Relaxed structures: Sb(0001) on TiO2-ended SrTiO3(001) (cubic perovskite structure)

The metal film is strained to fit the substrate, and the learned potential PET-MAD placed it. DFT then relaxed the substrate's upper half and the film's two nearest planes, with the rest of the film rigid.

The substrate's slab alone (72 O, 24 Sr and 24 Ti atoms), relaxed in r2SCAN+rVV10:
120
Lattice="-7.7941 0 0 -3.8971 -15.5882 0 0 0 33.0116" pbc="T T F"
O -9.743 -13.64 5.5
O -5.846 -13.64 5.5
O -9.743 -9.743 5.5
O -5.846 -9.743 5.5
O -5.846 -5.846 5.5
O -1.949 -5.846 5.5
O -5.846 -1.949 5.5
O -1.949 -1.949 5.5
Sr -7.793 -11.69 5.688
Sr -3.896 -11.69 5.688
Sr -7.793 -7.793 5.688
Sr -3.896 -7.793 5.688
Sr -7.793 -3.896 5.688
Sr -3.896 -3.896 5.688
Sr -7.793 0.001 5.688
Sr -3.896 0.001 5.688
Ti -9.741 -13.639 7.401
O -7.794 -13.639 7.446
Ti -5.844 -13.639 7.401
O -3.897 -13.639 7.446
O -9.741 -11.691 7.447
O -5.844 -11.691 7.447
Ti -9.741 -9.742 7.401
O -7.794 -9.742 7.446
Ti -5.844 -9.742 7.401
O -3.897 -9.742 7.446
O -9.741 -7.794 7.447
O -5.844 -7.794 7.447
O -7.794 -5.845 7.446
Ti -5.844 -5.845 7.401
O -3.897 -5.845 7.446
Ti -1.947 -5.845 7.401
O -5.844 -3.897 7.447
O -1.947 -3.897 7.447
O -7.794 -1.948 7.446
Ti -5.844 -1.948 7.401
O -3.897 -1.948 7.446
Ti -1.947 -1.948 7.401
O -5.844 0 7.447
O -1.947 0 7.447
O -9.743 -13.64 9.417
O -5.846 -13.64 9.417
Sr -7.794 -11.691 9.417
Sr -3.897 -11.691 9.417
O -9.743 -9.743 9.417
O -5.846 -9.743 9.417
Sr -7.794 -7.794 9.417
Sr -3.897 -7.794 9.417
O -5.846 -5.846 9.417
O -1.949 -5.846 9.417
Sr -7.794 -3.897 9.417
Sr -3.897 -3.897 9.417
O -5.846 -1.949 9.417
O -1.949 -1.949 9.417
Sr -3.897 0 9.417
Sr 0 0 9.417
Ti -9.73 -13.653 11.334
Ti -5.833 -13.653 11.334
Ti -9.732 -9.756 11.334
Ti -5.835 -9.756 11.334
Ti -5.829 -5.859 11.334
Ti -1.932 -5.859 11.334
Ti -5.828 -1.962 11.334
Ti -1.931 -1.962 11.334
O -9.752 -15.582 11.353
O -5.855 -15.582 11.353
O -7.801 -13.632 11.353
O -3.903 -13.632 11.353
O -9.751 -11.685 11.353
O -5.854 -11.685 11.353
O -7.8 -9.735 11.353
O -3.903 -9.735 11.353
O -5.855 -7.788 11.353
O -1.958 -7.788 11.353
O -7.802 -5.838 11.353
O -3.905 -5.838 11.353
O -5.856 -3.891 11.353
O -1.959 -3.891 11.353
O -7.802 -1.941 11.353
O -3.905 -1.941 11.353
O -9.755 -13.628 13.315
O -5.858 -13.628 13.315
O -9.755 -9.731 13.315
O -5.858 -9.73 13.315
O -5.858 -5.834 13.315
O -1.961 -5.834 13.315
O -5.859 -1.937 13.315
O -1.961 -1.937 13.315
Sr -7.777 -11.709 13.422
Sr -3.88 -11.709 13.422
Sr -7.777 -7.811 13.422
Sr -3.88 -7.811 13.422
Sr -7.776 -3.914 13.422
Sr -3.879 -3.914 13.422
Sr -7.776 -0.017 13.422
Sr -3.879 -0.017 13.422
O -9.78 -15.547 15.243
O -5.883 -15.547 15.243
Ti -9.694 -13.688 15.153
Ti -5.797 -13.688 15.153
O -7.836 -13.602 15.243
O -3.939 -13.602 15.243
O -9.78 -11.65 15.243
O -5.883 -11.65 15.243
Ti -9.694 -9.791 15.153
Ti -5.797 -9.791 15.153
O -7.835 -9.705 15.243
O -3.938 -9.705 15.243
O -5.883 -7.753 15.243
O -1.986 -7.753 15.243
Ti -5.797 -5.894 15.153
Ti -1.9 -5.894 15.153
O -7.836 -5.808 15.243
O -3.939 -5.808 15.243
O -5.883 -3.856 15.243
O -1.986 -3.856 15.243
Ti -5.797 -1.997 15.153
Ti -1.9 -1.997 15.153
O -7.836 -1.911 15.243
O -3.939 -1.911 15.243

The strained film alone (42 Sb atoms), relaxed in r2SCAN+rVV10:
42
Lattice="-7.7941 0 0 -3.8971 -15.5882 0 0 0 33.0116" pbc="T T F"
Sb -7.295 -15.335 17.611
Sb -3.398 -13.108 17.611
Sb -7.295 -10.881 17.611
Sb -3.398 -8.654 17.611
Sb -7.295 -6.427 17.611
Sb -3.398 -4.2 17.611
Sb -7.295 -1.973 17.611
Sb -4.703 -15.332 19.071
Sb -8.6 -13.105 19.071
Sb -4.703 -10.878 19.071
Sb -8.6 -8.651 19.071
Sb -4.703 -6.424 19.071
Sb -8.6 -4.197 19.071
Sb -4.703 -1.97 19.071
Sb -9.913 -15.34 21.289
Sb -6.016 -13.113 21.289
Sb -9.913 -10.886 21.289
Sb -6.016 -8.659 21.289
Sb -2.119 -6.432 21.289
Sb -6.016 -4.205 21.289
Sb -2.119 -1.979 21.289
Sb -7.315 -15.34 22.799
Sb -3.418 -13.113 22.799
Sb -7.315 -10.886 22.799
Sb -3.418 -8.659 22.799
Sb -7.315 -6.432 22.799
Sb -3.418 -4.205 22.799
Sb -7.315 -1.979 22.799
Sb -4.717 -15.34 25.07
Sb -8.614 -13.113 25.07
Sb -4.717 -10.886 25.07
Sb -8.614 -8.659 25.07
Sb -4.717 -6.433 25.07
Sb -8.614 -4.206 25.07
Sb -4.717 -1.979 25.07
Sb -9.913 -15.34 26.581
Sb -6.016 -13.113 26.581
Sb -9.913 -10.886 26.581
Sb -6.016 -8.659 26.581
Sb -2.119 -6.432 26.581
Sb -6.016 -4.205 26.581
Sb -2.119 -1.979 26.581
